Relaxed surfaces of GeGa2As2 (Imm2)

Miller indices refer to the conventional cell with roughly a = 4.0 Å, b = 20.0 Å, c = 5.7 Å. A slab's termination, or an adsorbate's site, needn't be the most stable one. Unless it was free, the lattice is the bulk crystal's, which may come from another functional.

A (010) slab (8 As, 8 Ga and 4 Ge atoms), relaxed in r2SCAN+rVV10 with the first 8 atoms held:
20
Lattice="3.9958 0 0 0 5.6518 0 0 0 31.9639" pbc="T T F"
Ge 1.998 2.812 12.988
Ge 0 4.209 12.988
As 1.998 1.399 14.994
Ga 0 5.614 14.97
Ga 1.998 2.865 16.97
As 0 4.273 17.016
Ga 0 0.039 19.007
As 1.998 1.447 18.96
As 1.998 1.618 6.776
Ga 0 0.428 7.429
Ga 1.998 2.842 8.916
As 0 4.251 8.984
As 1.998 1.418 10.959
Ga 0 5.628 11.024
Ga 1.998 2.801 20.999
As 0 4.241 20.995
Ge 1.998 1.362 22.985
Ge 0 5.626 23.041
Ga 1.998 3.16 24.579
As 0 4.425 25.186

A (010) slab (8 As, 8 Ga and 4 Ge atoms), relaxed in r2SCAN+rVV10:
20
Lattice="3.9958 0 0 0 5.6518 0 0 0 31.9957" pbc="T T F"
As 0 4.376 6.719
Ga 1.998 3.202 7.428
Ga 0 5.524 8.925
As 1.998 1.33 9.003
Ge 1.998 2.76 11.019
Ge 0 4.17 10.968
As 1.998 1.346 13.018
Ga 0 5.562 12.963
Ga 1.998 2.816 14.991
As 0 4.222 15.015
As 1.998 1.396 16.98
Ga 0 5.641 17.005
Ga 1.998 2.736 19.033
As 0 4.172 18.978
Ge 1.998 1.344 21.027
Ge 0 5.586 20.977
As 0 4.156 22.993
Ga 1.998 2.698 23.071
Ga 0 0.376 24.568
As 1.998 1.55 25.276

A (152) slab (24 As, 24 Ga and 12 Ge atoms), relaxed in r2SCAN+rVV10 with the first 20 atoms held:
60
Lattice="9.7881 0 0 3.2618 11.5441 0 0 0 24.006" pbc="T T F"
Ge 2.43 0.012 10.981
Ge 9.78 0.006 10.993
Ga 6.504 2.309 10.967
As 8.964 2.32 10.996
Ga 3.285 4.586 11.021
As 5.729 4.628 11.04
As 2.466 6.888 11.012
Ga 9.81 6.926 11.039
As 8.964 9.236 10.99
Ga 6.503 9.266 10.985
Ga 3.241 1.156 12.966
As 5.702 1.167 12.994
Ga 9.811 3.433 13.02
As 2.466 3.475 13.039
As 8.992 5.736 13.011
Ga 6.548 5.774 13.038
Ga 3.241 8.113 12.984
As 5.701 8.083 12.988
Ge 9.78 10.397 12.991
Ge 12.217 10.403 12.98
Ge 9.073 2.579 6.559
As 2.549 0.143 6.819
As 5.829 4.719 6.817
As 2.553 7.057 6.819
As 9.081 9.325 6.771
Ga 0.163 0.422 7.375
Ge 6.792 2.573 7.405
Ga 3.504 4.932 7.476
Ga 10.013 7.218 7.467
Ga 6.78 9.543 7.468
Ga 9.688 3.388 8.866
Ga 9.753 10.383 8.915
Ge 3.242 1.137 8.958
Ge 5.68 1.136 8.982
As 2.386 3.436 9.012
Ga 6.53 5.729 8.978
As 5.703 8.029 9.018
Ga 3.248 8.054 8.971
As 12.219 10.384 8.976
As 8.974 5.741 9.061
As 8.978 2.295 15.031
As 5.73 4.58 15.019
As 2.42 6.908 14.994
Ge 8.926 9.198 14.967
As 5.687 11.54 14.986
Ga 13.014 11.518 15.001
Ga 6.527 2.26 15.085
Ga 3.282 4.59 15.098
Ga 9.721 6.896 15.074
Ge 6.471 9.214 15.053
Ge 3.528 8.396 16.545
Ga 9.963 10.699 16.539
Ga 3.541 1.451 16.577
Ga 10.043 3.798 16.585
Ga 6.764 6.122 16.596
As 2.574 3.571 17.23
As 9.097 5.901 17.249
As 12.326 10.492 17.179
As 5.851 1.3 17.261
Ge 5.849 8.323 17.332

A (100) slab (24 As, 24 Ga and 12 Ge atoms), relaxed in r2SCAN+rVV10:
60
Lattice="5.6518 0 0 0 19.9996 0 0 0 23.9294" pbc="T T F"
Ge 3.965 10 6.534
As 4.195 5.935 6.709
As 4.195 14.065 6.709
As 4.176 1.944 6.795
As 4.176 18.056 6.795
Ga 5.284 8.053 7.305
Ga 5.284 11.947 7.305
Ge 5.376 0 7.508
Ga 5.368 3.975 7.452
Ga 5.368 16.024 7.452
Ga 2.979 6.034 8.839
Ge 2.922 10 8.802
Ga 2.979 13.966 8.839
As 1.488 7.993 8.927
As 1.488 12.007 8.927
Ga 2.9 1.997 8.956
As 1.555 4.033 9.008
As 1.555 15.966 9.008
Ga 2.9 18.002 8.956
Ge 1.534 0 9.073
As 4.353 5.967 10.9
Ga 0.052 8.017 10.939
Ge 4.282 10 10.86
Ga 0.052 11.983 10.939
As 4.353 14.032 10.9
As 4.311 2.016 10.983
Ga 0.14 3.989 11.031
Ga 0.14 16.01 11.031
As 4.311 17.984 10.983
Ge 0.054 0 11.059
Ga 2.966 6.01 12.899
As 1.485 7.984 12.946
Ge 2.88 10 12.87
As 1.485 12.016 12.946
Ga 2.966 13.989 12.899
Ga 2.878 1.983 12.99
As 1.527 4.033 13.029
As 1.527 15.967 13.029
Ga 2.878 18.017 12.99
Ge 1.456 0 13.07
As 4.38 5.966 14.921
Ge 4.36 10 14.856
As 4.38 14.033 14.921
As 4.313 2.007 15.003
Ga 0.074 8.002 14.973
Ga 0.074 11.997 14.973
As 4.313 17.993 15.003
Ge 0.096 0 15.127
Ga 0.153 3.966 15.09
Ga 0.153 16.033 15.09
Ge 2.55 10 16.421
Ga 2.543 6.025 16.477
Ga 2.543 13.975 16.477
Ga 2.458 1.947 16.624
Ga 2.458 18.053 16.624
As 1.35 8.056 17.134
As 1.35 11.944 17.134
As 1.369 4.065 17.22
As 1.369 15.935 17.22
Ge 1.139 0 17.395

A (110) slab (24 As, 24 Ga and 12 Ge atoms), relaxed in r2SCAN+rVV10:
60
Lattice="5.6518 0 0 0 20.3948 0 0 0 25.6949" pbc="T T F"
As 4.093 1.846 7.228
As 2.187 11.482 7.586
Ge 4.822 19.962 7.722
As 4.006 5.828 7.842
As 1.574 15.908 7.808
Ga 5.249 3.755 8.197
Ga 2.754 13.78 8.239
Ga 2.781 17.914 8.641
Ga 5.044 7.855 8.705
Ge 1.36 19.931 8.825
Ge 4.031 10.173 8.867
Ga 2.715 1.529 9.252
Ga 0.331 11.654 9.293
As 4.636 13.706 9.742
As 1.413 3.554 9.768
Ga 0.321 15.733 9.941
Ga 2.794 5.585 9.979
As 1.309 7.566 10.382
As 4.375 17.587 10.464
Ge 2.858 9.46 10.933
Ge 0.013 19.624 10.888
As 4.177 1.17 11.272
As 1.532 11.415 11.408
Ga 5.62 3.116 11.716
Ga 3.128 13.315 11.701
As 4.186 5.105 11.992
As 1.628 15.246 11.968
Ga 5.623 7.06 12.425
Ga 2.888 17.263 12.394
Ge 1.46 19.224 12.827
Ge 4.286 9.02 12.868
Ga 2.797 0.789 13.27
Ga 0.062 10.981 13.301
As 1.36 2.744 13.703
As 4.454 12.998 13.727
Ga 2.794 4.733 13.979
Ga 0.302 14.929 13.994
As 4.358 16.828 14.287
As 1.351 6.678 14.423
Ge 2.839 8.62 14.807
Ge 0.033 18.783 14.762
As 1.549 10.657 15.231
As 4.135 0.283 15.313
Ga 5.62 2.264 15.716
Ga 3.147 12.51 15.753
As 4.239 4.295 15.927
As 1.81 14.537 15.952
Ga 5.541 6.32 16.443
Ga 3.157 16.589 16.402
Ge 1.205 18.07 16.828
Ge 4.186 8.313 16.87
Ga 2.218 20.389 16.99
Ga 5.607 10.33 17.054
Ga 2.423 4.093 17.497
Ga 5.58 14.464 17.456
As 1.18 2.021 17.853
As 4.4 12.336 17.887
Ge 1.996 8.281 17.973
As 5.013 16.762 18.109
As 1.267 6.003 18.466
